Relaxed structures from a DFT study of a free-standing (001) film of 6 cation layers cut from polar orthorhombic (Pca21) ZrO2; polar axis c, 1×2 cell, with 2 × (OH⁻ added on the positive face and H⁺ added on the negative face), doped with 2 Al for Zr and 1 O vacancy per 53 Å² cell

They can include metastable forms, forms that only their symmetry keeps from distorting, and reference structures, such as a clean host or a free molecule. Many lattices were held, and may come from another functional. Learned potentials proposed many of the starting structures, and made any amorphous part.

A film (2 Al, 4 H, 49 O and 22 Zr atoms), relaxed in r2SCAN+rVV10:
77
Lattice="5.0622 0 0 0 10.5463 0 0 0 30.7" pbc="T T F"
H 1.741 1.881 7.001
O 2.356 1.234 7.379
O 2.918 4.107 7.439
H 3.676 4.73 7.402
O 4.886 5.952 8.076
O 0.804 8.587 8.166
O 0.487 3.163 8.297
O 4.609 0.522 8.652
Zr 3.759 2.389 8.688
Zr 1.388 4.872 8.74
Zr 1.379 10.425 8.767
Zr 4.276 7.679 8.888
O 2.581 6.468 9.736
O 2.984 9.15 9.757
O 2.395 1.249 10.006
O 2.896 3.803 9.992
O 0.605 4.589 10.688
O 4.931 7.182 10.685
O 0.659 9.805 10.732
O 4.751 2.026 10.801
Zr 3.933 0.168 11.132
Zr 1.713 8.038 11.149
Zr 3.847 5.313 11.217
Zr 1.515 2.722 11.303
O 2.56 6.581 12.389
O 3.028 9.208 12.38
O 2.53 1.287 12.515
O 2.936 3.948 12.51
O 4.893 0.569 13.132
O 4.87 5.833 13.122
O 0.694 8.455 13.123
O 0.614 3.216 13.196
Zr 3.973 7.668 13.701
Zr 1.588 10.28 13.714
Zr 3.929 2.353 13.763
Zr 1.556 5.027 13.77
O 2.566 6.44 14.949
O 2.967 3.779 15.024
O 2.981 9.072 14.964
O 2.553 1.14 15.068
O 4.899 7.152 15.607
O 0.601 9.783 15.599
O 4.915 1.88 15.659
O 0.639 4.513 15.665
Zr 3.938 5.335 16.247
Zr 1.57 8.009 16.204
Zr 3.969 0.099 16.296
Zr 1.606 2.701 16.328
O 2.527 6.58 17.437
O 2.984 3.943 17.533
O 2.935 9.214 17.487
O 2.61 1.289 17.66
O 4.931 5.92 18.135
O 5.019 0.603 18.196
O 0.605 3.244 18.177
O 0.631 8.521 18.186
Zr 1.615 5.081 18.748
Zr 3.856 7.694 18.668
Zr 3.988 2.346 18.877
Zr 1.644 10.233 18.9
O 2.733 6.392 19.937
O 3.002 3.838 20
O 3.381 9.16 19.977
O 2.482 1.246 20.319
O 0.596 4.636 20.654
O 4.938 2.121 20.84
O 0.909 9.829 20.933
H 4.78 1.255 21.247
Zr 3.911 5.473 21.287
Zr 1.759 3.085 21.387
Al 4.463 8.999 21.421
O 4.663 7.275 21.583
Al 2.254 0.115 21.741
O 2.812 4.348 22.531
O 3.595 9.982 22.531
O 1.685 1.455 22.827
H 2.089 1.476 23.699

A film (2 Al, 4 H, 49 O and 22 Zr atoms), relaxed in r2SCAN+rVV10:
77
Lattice="5.0622 0 0 0 10.5463 0 0 0 30.7" pbc="T T F"
H 1.739 1.877 7.01
O 2.353 1.232 7.39
O 2.913 4.105 7.45
H 3.671 4.728 7.413
O 4.881 5.95 8.088
O 0.799 8.586 8.175
O 0.482 3.161 8.309
O 4.606 0.521 8.667
Zr 3.754 2.387 8.7
Zr 1.383 4.869 8.752
Zr 1.376 10.422 8.778
Zr 4.272 7.677 8.9
O 2.577 6.466 9.75
O 2.981 9.147 9.769
O 2.391 1.248 10.017
O 2.891 3.801 10.003
O 0.6 4.586 10.699
O 4.928 7.179 10.696
O 0.657 9.802 10.743
O 4.746 2.025 10.817
Zr 3.93 0.165 11.142
Zr 3.843 5.312 11.228
Zr 1.71 8.035 11.162
Zr 1.512 2.72 11.315
O 2.556 6.579 12.407
O 3.026 9.205 12.393
O 2.526 1.282 12.523
O 2.931 3.947 12.519
O 4.89 0.564 13.142
O 4.867 5.829 13.131
O 0.69 8.452 13.13
O 0.614 3.215 13.215
Zr 3.975 7.662 13.718
Zr 1.585 10.275 13.723
Zr 3.925 2.349 13.771
Zr 1.554 5.029 13.782
O 2.964 3.782 15.03
O 2.565 6.438 14.972
O 2.979 9.066 14.978
O 2.55 1.135 15.069
O 4.909 7.14 15.614
O 0.603 9.778 15.613
O 4.905 1.873 15.664
O 0.635 4.519 15.687
Zr 1.574 8.003 16.233
Zr 3.961 0.08 16.3
Zr 1.597 2.699 16.319
Zr 3.928 5.342 16.265
O 2.978 3.93 17.536
O 2.531 6.583 17.473
O 2.939 9.196 17.508
O 2.587 1.279 17.65
O 4.991 0.611 18.191
O 0.598 3.24 18.169
O 4.894 5.912 18.181
O 0.602 8.534 18.198
Zr 1.588 5.072 18.737
Zr 3.851 7.682 18.784
Zr 3.983 2.336 18.858
Zr 1.639 10.24 18.866
O 3.025 3.853 19.997
O 2.604 6.381 19.967
O 3.288 9.278 19.984
O 2.503 1.278 20.315
O 0.598 4.586 20.665
O 4.972 2.105 20.817
O 0.861 9.93 20.924
O 4.709 7.323 21.042
H 4.962 1.171 21.083
Zr 3.901 5.439 21.187
Al 4.46 9.027 21.341
Zr 1.784 3.061 21.39
Al 2.305 0.08 21.698
O 2.848 4.383 22.504
O 3.548 9.822 22.557
O 1.775 1.428 22.816
H 2.173 1.421 23.69

A film (2 Al, 4 H, 49 O and 22 Zr atoms), relaxed in r2SCAN+rVV10:
77
Lattice="5.0622 0 0 0 10.5463 0 0 0 30.7" pbc="T T F"
H 1.565 1.943 6.98
O 2.175 1.302 7.373
O 2.73 4.182 7.441
H 3.488 4.806 7.405
O 4.696 6.027 8.08
O 0.617 8.66 8.158
O 0.299 3.237 8.299
O 4.423 0.596 8.664
Zr 3.569 2.464 8.688
Zr 1.199 4.945 8.743
Zr 1.193 10.496 8.767
Zr 4.095 7.755 8.894
O 2.396 6.541 9.754
O 2.799 9.221 9.765
O 2.206 1.327 9.994
O 2.708 3.878 9.996
O 0.414 4.662 10.684
O 4.751 7.254 10.687
O 0.477 9.871 10.731
O 4.561 2.104 10.807
Zr 3.745 0.239 11.124
Zr 3.662 5.39 11.22
Zr 1.533 8.108 11.162
Zr 1.327 2.798 11.303
O 2.381 6.654 12.42
O 2.85 9.277 12.402
O 2.344 1.355 12.482
O 2.75 4.03 12.518
O 4.714 0.642 13.104
O 4.699 5.903 13.112
O 0.512 8.517 13.112
O 0.444 3.301 13.21
Zr 3.737 2.43 13.734
Zr 3.813 7.726 13.718
Zr 1.387 10.347 13.706
Zr 1.378 5.109 13.791
O 2.372 1.209 14.985
O 2.419 6.496 14.999
O 2.828 9.123 15.024
O 2.795 3.857 15.052
O 4.733 1.939 15.576
O 4.788 7.178 15.581
O 0.444 9.843 15.588
O 0.455 4.603 15.702
Zr 3.745 0.151 16.245
Zr 1.427 8.057 16.249
Zr 1.39 2.762 16.275
Zr 3.765 5.439 16.289
O 2.435 1.401 17.474
O 2.834 4.043 17.59
O 2.435 6.686 17.551
O 2.763 9.325 17.716
O 4.821 0.774 17.962
O 0.401 8.514 18.008
O 0.478 3.309 18.2
O 4.77 5.974 18.304
Zr 3.756 2.448 18.754
Zr 1.486 5.122 18.834
Zr 1.232 10.319 18.81
Zr 3.792 7.767 18.915
O 2.225 1.318 19.897
O 4.453 9.626 19.98
O 2.538 6.414 20.078
O 2.796 3.776 20.167
O 4.773 1.756 20.635
O 0.484 4.321 20.724
Al 1.317 2.675 20.79
O 1.895 9.444 20.78
O 4.841 7.203 20.91
Zr 3.893 5.354 21.163
Al 0.323 8.823 21.315
Zr 3.442 0.345 21.398
O 2.128 1.978 22.304
O 4.566 9.767 22.546
H 2.383 2.565 23.023
O 3.4 5.028 23.04
H 2.905 5.484 23.72

A film (2 Al, 4 H, 49 O and 22 Zr atoms), relaxed in r2SCAN+rVV10:
77
Lattice="5.0622 0 0 0 10.5463 0 0 0 30.6" pbc="T T F"
H 1.53 1.882 6.996
O 2.139 1.242 7.392
H 3.447 4.746 7.418
O 2.689 4.122 7.456
O 4.659 5.967 8.095
O 0.576 8.605 8.179
O 0.261 3.178 8.322
O 4.386 0.541 8.691
Zr 3.53 2.408 8.707
Zr 1.16 4.886 8.762
Zr 1.156 10.44 8.789
Zr 4.053 7.695 8.908
O 2.357 6.483 9.772
O 2.762 9.164 9.782
O 2.17 1.27 10.015
O 2.671 3.82 10.009
O 0.377 4.602 10.708
O 4.713 7.196 10.699
O 4.524 2.046 10.842
O 0.444 9.819 10.755
Zr 3.709 0.181 11.147
Zr 3.625 5.333 11.238
Zr 1.492 8.05 11.179
Zr 1.294 2.738 11.325
O 2.34 6.597 12.442
O 2.813 9.217 12.416
O 2.31 1.294 12.504
O 2.713 3.968 12.522
O 4.654 5.844 13.13
O 0.464 8.46 13.117
O 4.674 0.581 13.154
O 0.418 3.228 13.252
Zr 3.769 7.669 13.743
Zr 1.358 10.276 13.721
Zr 3.7 2.373 13.758
Zr 1.347 5.064 13.804
O 2.33 1.146 15.006
O 2.76 3.813 15.025
O 2.363 6.449 15.045
O 2.764 9.059 15.031
O 4.742 7.144 15.598
O 0.401 9.787 15.607
O 4.643 1.893 15.69
O 0.406 4.548 15.684
Zr 1.362 2.721 16.234
Zr 3.718 0.044 16.264
Zr 3.741 5.411 16.319
Zr 1.365 8.004 16.328
O 2.317 1.3 17.508
O 2.765 3.96 17.518
O 2.381 6.642 17.627
O 2.733 9.26 17.641
O 4.745 0.617 18.111
O 0.446 3.227 18.138
O 0.288 8.524 18.097
O 4.732 5.883 18.246
Zr 3.75 2.367 18.586
Zr 1.4 5.029 18.825
Zr 1.342 10.247 18.836
Zr 3.666 7.707 19.052
O 2.646 1.098 20.031
O 2.954 3.646 20
O 2.532 6.18 20.13
O 2.227 8.813 20.163
O 4.887 9.702 20.516
O 0.568 4.323 20.707
O 4.808 7.067 20.861
O 0.016 1.773 21.142
Al 3.919 0.468 21.153
Zr 3.859 5.131 21.201
Al 0.848 8.397 21.204
Zr 1.794 2.666 21.397
O 2.814 0.808 22.531
O 2.817 4.047 22.504
H 2.254 0.064 22.822
O 1.375 8.756 22.819
H 0.904 8.477 23.604

A film (2 Al, 4 H, 49 O and 22 Zr atoms), relaxed in r2SCAN+rVV10:
77
Lattice="5.0622 0 0 0 10.5463 0 0 0 30.7" pbc="T T F"
H 1.445 2.171 7.002
O 1.992 1.651 7.603
H 3.183 5.269 7.571
O 2.43 4.656 7.692
O 0.129 9.337 7.984
O 4.602 6.55 8.197
O 5.019 3.728 8.486
Zr 3.264 2.906 8.849
Zr 1.012 0.237 8.969
Zr 0.909 5.404 9.024
Zr 4.073 8.246 9.209
O 4.322 1.207 9.252
O 2.525 9.529 9.793
O 2.36 6.85 10.061
O 2 1.687 10.312
O 2.54 4.204 10.252
O 0.056 9.77 10.647
O 4.9 7.262 10.745
O 0.208 4.853 10.935
Zr 3.614 0.561 11.266
Zr 3.511 5.695 11.4
Zr 1.456 8.274 11.536
O 4.425 2.413 11.694
Zr 1.273 3.209 11.703
O 2.384 9.872 12.359
O 3.01 7.245 12.664
O 2.599 4.504 12.84
O 2.122 1.778 12.938
O 4.596 0.517 13.27
O 0.409 8.436 13.315
O 0.298 3.916 13.613
Zr 3.905 2.436 13.848
Zr 1.319 10.483 13.972
Al 3.961 7.8 14.101
Al 1.641 4.753 14.446
O 2.948 8.954 15.042
O 2.438 6.239 15.061
O 2.874 3.658 15.247
O 2.566 1.062 15.256
O 4.844 6.942 15.466
O 5.004 1.735 15.577
O 0.564 9.657 15.767
O 0.691 4.475 16.159
Zr 1.518 7.812 16.229
Zr 3.873 5.281 16.424
Zr 3.88 10.495 16.388
Zr 1.536 2.531 16.537
O 2.527 6.505 17.611
O 2.577 1.177 17.734
O 2.998 3.802 17.73
O 2.92 9.113 17.747
O 0.49 8.297 18.012
O 4.969 0.584 18.119
O 4.799 5.817 18.349
O 0.579 3.069 18.447
Zr 1.502 4.941 18.797
Zr 1.465 10.093 18.873
Zr 3.885 2.22 19.01
Zr 3.913 7.6 19.06
O 2.441 0.979 20.214
O 2.739 3.626 20.174
O 2.348 6.209 20.165
O 5.059 9.295 20.167
O 2.559 8.92 20.521
O 4.866 1.469 20.928
O 4.693 6.834 20.937
O 0.229 4.146 21.089
Zr 1.554 2.578 21.473
Zr 3.518 5.079 21.487
Zr 3.864 10.366 21.487
Zr 1.048 7.99 21.614
O 2.588 3.795 22.711
O 5.021 9.228 22.721
O 2.412 0.887 22.75
O 2.342 6.715 22.76
H 2.496 1.02 23.698
H 2.202 6.455 23.675

A film (2 Al, 4 H, 49 O and 22 Zr atoms), relaxed in r2SCAN+rVV10:
77
Lattice="5.0622 0 0 0 10.5463 0 0 0 30.5" pbc="T T F"
H 1.639 1.927 7.007
O 2.233 1.299 7.443
H 3.508 4.808 7.424
O 2.751 4.186 7.478
O 4.729 6.051 8.087
O 0.604 8.723 8.204
O 0.322 3.242 8.353
O 4.45 0.631 8.848
Zr 3.582 2.502 8.765
Zr 1.218 4.963 8.778
Zr 4.103 7.765 8.914
Zr 1.232 10.527 8.858
O 2.415 6.564 9.819
O 2.819 9.24 9.813
O 2.732 3.917 10.038
O 2.221 1.382 10.066
O 0.417 4.677 10.684
O 4.786 7.3 10.693
O 0.556 9.919 10.844
O 4.566 2.142 10.966
Zr 3.803 0.253 11.163
Zr 1.557 8.107 11.235
Zr 3.698 5.431 11.295
Zr 1.343 2.874 11.375
O 2.365 1.368 12.529
O 2.415 6.697 12.519
O 2.915 9.29 12.453
O 2.745 4.088 12.55
O 4.808 5.968 13.057
O 4.739 0.597 13.246
O 0.531 8.574 13.177
O 0.411 3.36 13.284
Zr 1.498 10.355 13.649
Zr 3.747 2.431 13.755
Zr 3.867 7.688 13.826
Zr 1.449 5.184 13.937
O 2.569 3.612 14.942
O 2.258 1.053 15.106
O 2.826 6.237 15.063
O 2.602 9.034 15.185
O 5.053 7.297 15.518
O 4.643 1.881 15.629
O 0.404 4.773 15.836
Zr 1.263 2.812 16.194
Al 1.316 8.249 16.216
Al 4.046 5.805 16.3
Zr 3.656 0.224 16.495
O 0.367 9.68 16.771
O 2.925 4.45 17.367
O 2.092 7.199 17.444
O 2.317 1.66 17.563
O 4.567 6.405 18.004
O 2.777 9.616 18.014
O 0.38 3.582 18.07
O 4.687 1.129 18.186
Zr 1.331 5.401 18.273
Zr 3.678 2.885 18.702
Zr 1.201 0.132 18.872
Zr 3.436 7.868 18.955
O 4.989 9.128 19.677
O 2.195 4.044 19.836
O 2.048 6.555 19.911
O 2.616 1.431 20.035
O 2.393 9.182 20.549
O 4.608 3.736 20.731
O 0.25 1.001 20.764
O 4.453 6.774 20.804
Zr 1.343 2.699 21.191
Zr 3.157 5.233 21.225
Zr 0.836 8.029 21.327
Zr 3.734 10.517 21.332
O 4.822 9.249 22.436
O 2.153 4.004 22.46
O 2.082 6.759 22.537
O 2.548 1.18 22.582
H 1.795 6.334 23.35
H 2.695 1.442 23.493

A film (2 Al, 4 H, 49 O and 22 Zr atoms), relaxed in r2SCAN+rVV10:
77
Lattice="5.0622 0 0 0 10.5463 0 0 0 30.5" pbc="T T F"
H 1.49 1.801 6.976
O 2.115 1.154 7.338
O 2.699 4.036 7.395
H 3.46 4.657 7.36
O 4.652 5.891 8.019
O 0.249 3.101 8.198
O 0.612 8.488 8.193
O 4.375 0.419 8.577
Zr 3.531 2.309 8.638
Zr 1.155 4.793 8.671
Zr 1.151 10.358 8.742
Zr 4.045 7.607 8.854
O 2.357 6.389 9.737
O 2.766 9.075 9.753
O 2.158 1.176 9.96
O 2.647 3.721 9.957
O 4.523 1.953 10.647
O 0.353 4.519 10.587
O 4.706 7.106 10.644
O 0.446 9.74 10.746
Zr 3.697 0.114 11.096
Zr 1.481 7.954 11.115
Zr 3.633 5.235 11.177
Zr 1.237 2.665 11.261
O 2.291 1.256 12.445
O 2.32 6.503 12.413
O 2.802 9.114 12.381
O 2.666 3.915 12.489
O 4.676 0.601 12.988
O 4.656 5.758 13.043
O 0.236 3.252 13.066
O 0.424 8.335 13.121
Zr 1.316 10.19 13.561
Zr 3.634 2.325 13.745
Zr 1.368 4.999 13.726
Zr 3.706 7.515 13.736
O 2.374 0.885 14.938
O 2.133 3.452 14.931
O 2.364 6.253 15.07
O 2.719 8.886 15.075
O 0.287 9.866 15.332
O 4.774 6.755 15.538
O 4.689 2.003 15.589
Al 1.372 2.143 15.815
Zr 1.123 8.118 16.188
Zr 3.729 10.534 16.387
Al 3.486 6.054 16.607
O 2.217 1.667 17.304
O 2.856 4.539 17.317
O 4.651 8.819 17.381
O 2.27 7.04 17.538
O 2.292 9.606 17.779
O 4.668 0.971 17.997
O 0.432 3.61 18.239
O 4.633 6.344 18.217
Zr 3.661 2.893 18.285
Zr 1.301 5.377 18.682
Zr 1.322 0.449 18.93
Zr 3.637 8.146 18.98
O 2.804 4.195 19.829
O 0.033 9.562 19.846
O 2.769 1.677 19.864
O 2.205 6.78 20.047
O 2.556 9.532 20.472
O 0.341 1.551 20.716
O 0.332 4.607 20.83
O 4.602 7.303 20.809
Zr 1.718 3.052 21.181
Zr 3.575 5.555 21.214
Zr 4.033 0.235 21.297
Zr 1.113 8.338 21.385
O 2.754 4.224 22.443
O 2.724 1.458 22.481
O 0.068 9.642 22.491
O 2.348 7.094 22.596
H 2.951 1.812 23.346
H 2.253 6.865 23.524

A film (2 Al, 4 H, 49 O and 22 Zr atoms), relaxed in r2SCAN+rVV10:
77
Lattice="5.0622 0 0 0 10.5463 0 0 0 30.8" pbc="T T F"
H 2.003 1.651 6.999
H 3.191 4.998 7.57
O 2.231 1.359 7.888
O 2.482 4.416 7.887
O 5.061 9.255 8.015
O 4.782 6.356 8.06
O 4.974 3.476 8.173
Zr 3.411 2.768 9.128
Zr 0.819 4.984 9.05
Zr 1.052 10.494 9.068
Zr 4.168 7.837 9.22
O 4.639 1.156 9.781
O 2.545 9.228 9.907
O 2.674 6.605 10.193
O 2.184 3.914 10.369
O 2.191 1.312 10.46
O 0.133 6.55 10.585
O 0.043 9.238 10.597
O 4.726 3.827 10.71
Zr 3.62 0.113 11.386
Zr 1.498 7.921 11.47
Zr 3.607 5.348 11.652
Zr 1.19 2.688 11.808
O 5.03 0.912 12.629
O 2.755 9.232 12.66
O 2.578 3.932 12.827
O 2.45 1.25 12.904
O 2.362 6.628 12.858
O 0.34 8.484 13.061
O 4.787 5.931 13.197
O 0.19 3.382 13.466
Zr 1.29 10.187 13.984
Zr 3.617 2.385 14.12
Zr 3.836 7.696 14.197
Zr 1.289 5.151 14.364
O 4.65 9.711 15.021
O 2.378 3.458 15.239
O 2.893 6.045 15.303
O 2.276 8.777 15.389
O 2.187 0.84 15.461
O 0.159 6.912 15.614
O 4.666 1.719 15.732
O 0.234 4.455 16.072
Zr 1.196 2.614 16.592
Al 4.028 5.614 16.635
Al 1.218 7.97 16.578
Zr 3.757 10.52 16.656
O 4.997 8.848 17.495
O 2.996 4.37 17.659
O 2.317 7.035 17.66
O 2.553 1.636 17.838
O 5.008 1.055 18.154
O 2.634 9.596 18.217
O 4.761 6.258 18.263
O 0.596 3.534 18.524
Zr 1.541 5.437 18.749
Zr 3.82 2.829 18.894
Zr 3.828 8.028 19.032
Zr 1.476 0.336 19.305
O 0.066 9.481 20.085
O 2.695 4.155 20.185
O 2.318 6.715 20.204
O 2.876 1.582 20.335
O 2.589 9.477 20.831
O 4.733 7.098 20.901
O 0.404 1.409 20.99
O 0.139 4.281 21.33
Zr 3.558 5.486 21.539
Zr 4.063 0.124 21.637
Zr 1.692 2.979 21.594
Zr 1.151 8.23 21.579
O 2.645 4.224 22.806
O 2.428 7.022 22.814
O 0.096 9.445 22.757
O 2.788 1.356 22.87
H 2.228 6.69 23.694
H 2.915 1.556 23.801

A film (2 Al, 4 H, 49 O and 22 Zr atoms), relaxed in r2SCAN+rVV10:
77
Lattice="5.0622 0 0 0 10.5463 0 0 0 31.3" pbc="T T F"
H 2.3 9.717 6.987
O 2.517 9.662 7.92
O 3.235 3.758 8.224
H 4.228 9.102 8.21
O 0.091 1.005 8.591
O 4.842 8.636 8.823
Al 2.312 4.718 9.341
Zr 4.3 2.626 9.405
Zr 1.314 10.31 9.405
O 0.836 3.812 9.715
O 2.682 6.384 9.716
Al 3.757 7.744 9.919
O 2.56 1.23 10.374
O 2.715 8.993 10.667
O 3.152 3.985 10.79
O 4.811 7.101 11.213
O 0.343 9.849 11.253
O 4.866 1.959 11.419
Zr 1.589 2.889 11.768
Zr 3.704 0.243 11.935
Zr 3.926 5.397 12.132
Zr 1.301 8.159 12.06
O 0.67 4.608 12.325
O 2.425 6.691 12.982
O 2.277 1.416 13.068
O 2.696 9.375 13.23
O 2.9 3.941 13.287
O 4.62 0.712 13.813
O 0.324 8.621 13.785
O 4.62 6.021 14.049
Zr 1.33 5.035 14.439
Zr 3.615 7.803 14.548
Zr 1.293 10.462 14.491
Zr 3.68 2.463 14.6
O 0.506 3.193 14.592
O 2.197 6.579 15.634
O 2.268 1.269 15.715
O 2.739 3.989 15.792
O 2.612 9.197 15.807
O 0.242 9.938 16.264
O 4.529 7.318 16.361
O 4.489 1.97 16.553
O 0.361 4.79 16.673
Zr 1.195 2.904 16.948
Zr 1.203 8.11 17.02
Zr 3.588 0.159 17.098
Zr 3.568 5.534 17.054
O 2.138 1.443 18.247
O 2.604 4.067 18.289
O 2.179 6.739 18.267
O 2.552 9.361 18.467
O 0.116 8.643 18.675
O 4.524 0.751 18.892
O 0.213 3.34 18.965
O 4.472 6.089 19.024
Zr 3.518 2.491 19.495
Zr 1.146 5.166 19.468
Zr 1.137 10.411 19.576
Zr 3.575 7.86 19.757
O 2.164 1.28 20.812
O 2.479 3.885 20.757
O 2.072 6.476 20.796
O 4.764 9.542 20.869
O 2.249 9.214 21.214
O 4.595 1.753 21.59
O 5.062 4.456 21.582
O 4.4 7.118 21.624
Zr 3.59 0.123 22.143
Zr 1.275 2.85 22.064
Zr 3.254 5.348 22.072
Zr 0.746 8.29 22.319
O 2.32 4.072 23.299
O 2.096 1.17 23.361
O 2.046 6.965 23.401
O 4.722 9.54 23.412
H 2.141 1.289 24.313
H 1.89 6.627 24.288

A film (2 Al, 4 H, 49 O and 22 Zr atoms), relaxed in r2SCAN+rVV10:
77
Lattice="5.0622 0 0 0 10.5463 0 0 0 30.8" pbc="T T F"
H 2.34 3.513 6.978
H 3.44 9.789 7.372
O 2.498 9.979 7.444
O 2.838 3.855 7.723
O 5.031 1.121 8.231
O 4.96 8.634 8.459
Zr 1.142 10.158 8.829
O 0.412 4.098 9.042
Al 1.988 4.85 8.99
Zr 4.126 2.614 9.064
O 2.653 6.433 9.34
Al 3.773 7.818 9.43
O 2.468 1.314 10.007
O 2.685 9.051 10.163
O 2.874 3.991 10.284
O 4.722 7.174 10.821
O 0.352 9.922 10.878
O 4.755 2.056 10.975
Zr 3.639 0.21 11.421
Zr 1.504 2.825 11.486
Zr 1.297 8.161 11.547
Zr 3.895 5.386 11.563
O 0.68 4.708 11.698
O 2.402 6.671 12.511
O 2.322 1.374 12.68
O 2.711 9.342 12.73
O 2.929 3.943 12.782
O 4.637 0.641 13.341
O 0.378 8.57 13.35
O 4.606 5.975 13.527
O 0.549 3.134 13.681
Zr 1.328 5.035 13.895
Zr 3.646 7.761 14.017
Zr 1.312 10.421 14.018
Zr 3.743 2.439 14.059
O 2.246 6.526 15.156
O 2.314 1.241 15.256
O 2.73 3.914 15.275
O 2.686 9.158 15.309
O 0.326 9.894 15.832
O 4.596 7.264 15.861
O 4.618 1.943 15.95
O 0.357 4.652 15.963
Zr 1.305 2.846 16.484
Zr 3.632 5.477 16.504
Zr 1.274 8.055 16.509
Zr 3.658 0.147 16.566
O 2.262 1.418 17.78
O 2.675 4.047 17.792
O 2.263 6.696 17.776
O 2.674 9.329 17.957
O 0.251 8.571 18.221
O 4.649 0.738 18.357
O 0.294 3.329 18.423
O 4.578 6.031 18.466
Zr 3.631 2.453 19.019
Zr 1.241 5.142 19
Zr 1.238 10.361 19.062
Zr 3.67 7.806 19.217
O 2.25 1.24 20.324
O 2.58 3.845 20.267
O 2.183 6.438 20.311
O 4.867 9.538 20.372
O 2.352 9.174 20.705
O 4.677 1.738 21.079
O 0.105 4.424 21.06
O 4.516 7.076 21.084
Zr 3.682 0.085 21.637
Zr 1.378 2.808 21.572
Zr 3.358 5.315 21.579
Zr 0.839 8.262 21.802
O 2.421 4.038 22.803
O 2.185 1.133 22.869
O 2.149 6.942 22.893
O 4.805 9.493 22.908
H 2.229 1.249 23.822
H 2.022 6.652 23.8

A film (2 Al, 4 H, 49 O and 22 Zr atoms), relaxed in r2SCAN+rVV10:
77
Lattice="5.0622 0 0 0 10.5463 0 0 0 30.5" pbc="T T F"
H 1.323 3.578 6.987
H 2.921 0.678 7.075
O 2.177 1.184 7.42
O 1.826 3.787 7.779
O 5.038 9.101 7.88
O 0.032 6.038 8.216
O 4.465 1.535 8.692
Al 2.9 2.463 8.697
Zr 0.815 0.131 8.754
Zr 4.053 7.603 8.754
Al 1.351 5.095 9.034
O 2.396 6.494 9.608
O 2.591 9.279 9.65
O 2.783 3.92 9.863
O 2.058 1.47 9.967
O 0.424 4.603 10.508
O 4.73 7.324 10.591
O 0.269 9.992 10.629
Zr 3.695 5.377 11.131
Zr 1.492 8.189 11.104
Zr 3.57 0.336 11.157
O 4.451 2.159 11.422
Zr 1.276 2.878 11.373
O 2.408 6.716 12.291
O 2.804 9.335 12.327
O 2.708 4.102 12.442
O 2.2 1.349 12.497
O 4.738 5.918 12.965
O 0.511 8.564 13.009
O 4.587 0.52 13.335
O 0.52 3.36 13.349
Zr 3.826 7.751 13.626
Zr 3.792 2.428 13.66
Zr 1.398 5.194 13.785
Zr 1.37 10.368 13.751
O 2.499 6.539 14.924
O 2.39 1.268 14.977
O 2.875 3.91 14.963
O 2.854 9.143 14.951
O 4.873 7.182 15.416
O 4.754 1.992 15.607
O 0.518 9.867 15.633
O 0.549 4.678 15.722
Zr 3.81 0.191 16.184
Zr 1.461 2.812 16.204
Zr 1.471 8.049 16.212
Zr 3.8 5.456 16.25
O 2.44 1.404 17.481
O 2.842 4.029 17.501
O 2.455 6.686 17.494
O 2.869 9.325 17.615
O 0.449 8.511 17.941
O 4.828 0.731 18.011
O 0.467 3.313 18.143
O 4.753 6.012 18.164
Zr 3.809 2.425 18.725
Zr 1.412 5.127 18.715
Zr 1.41 10.342 18.715
Zr 3.843 7.808 18.922
O 2.414 1.212 20.013
O 2.759 3.825 19.971
O 2.36 6.418 20.022
O 5.05 9.537 20.055
O 2.538 9.149 20.374
O 4.841 1.73 20.762
O 0.285 4.413 20.764
O 4.696 7.063 20.778
Zr 3.856 0.067 21.318
Zr 1.553 2.787 21.266
Zr 3.535 5.296 21.285
Zr 1.022 8.248 21.483
O 2.595 4.015 22.502
O 2.361 1.113 22.559
O 2.33 6.941 22.59
O 4.982 9.477 22.589
H 2.417 1.236 23.51
H 2.225 6.695 23.513

A film (2 Al, 4 H, 49 O and 22 Zr atoms), relaxed in r2SCAN+rVV10:
77
Lattice="5.0622 0 0 0 10.5463 0 0 0 30.8" pbc="T T F"
H 2.486 0.459 6.997
H 3.311 4.882 7.517
O 2.577 4.267 7.68
O 2.478 0.752 7.912
O 0.091 3.37 8.393
O 4.684 6.43 8.554
O 0.459 9.154 8.684
Zr 3.443 2.575 8.874
Zr 1.028 5.107 8.994
Al 4.337 8.031 9.326
Al 1.636 10.279 9.322
O 2.988 9.185 9.943
O 2.229 6.514 10.11
O 2.281 1.228 10.197
O 2.589 3.847 10.194
O 4.658 1.927 10.603
O 0.264 4.584 10.864
O 4.667 7.395 11.011
O 0.667 9.995 11.087
Zr 3.842 0.198 11.445
Zr 3.599 5.499 11.393
Zr 1.495 8.084 11.408
Zr 1.293 2.747 11.467
O 2.408 1.41 12.692
O 2.71 4.064 12.688
O 2.326 6.676 12.7
O 2.87 9.281 12.657
O 4.748 0.738 13.297
O 0.39 3.301 13.329
O 4.667 5.921 13.31
O 0.513 8.551 13.408
Zr 3.798 7.733 13.942
Zr 1.412 10.365 13.902
Zr 3.697 2.507 13.984
Zr 1.34 5.125 13.974
O 2.348 1.237 15.222
O 2.723 3.886 15.248
O 2.372 6.51 15.226
O 2.814 9.161 15.245
O 4.689 1.974 15.827
O 4.746 7.197 15.793
O 0.427 9.903 15.795
O 0.377 4.601 15.876
Zr 1.383 8.084 16.447
Zr 3.752 0.166 16.474
Zr 1.357 2.8 16.496
Zr 3.704 5.477 16.518
O 2.371 1.422 17.756
O 2.736 4.054 17.775
O 2.348 6.721 17.785
O 2.775 9.346 17.897
O 0.341 8.573 18.173
O 4.767 0.77 18.274
O 0.364 3.349 18.392
O 4.665 6.03 18.435
Zr 3.719 2.449 19.001
Zr 1.328 5.16 18.998
Zr 1.329 10.36 18.998
Zr 3.76 7.824 19.172
O 2.673 3.851 20.247
O 2.336 1.239 20.29
O 2.266 6.446 20.313
O 4.967 9.553 20.323
O 2.455 9.173 20.648
O 4.765 1.744 21.033
O 0.198 4.429 21.036
O 4.615 7.081 21.037
Zr 1.473 2.808 21.545
Zr 3.778 0.082 21.593
Zr 3.452 5.322 21.561
Zr 0.944 8.259 21.749
O 2.288 1.14 22.836
O 2.512 4.039 22.778
O 2.257 6.969 22.87
O 4.906 9.49 22.858
H 2.36 1.279 23.785
H 2.175 6.756 23.803
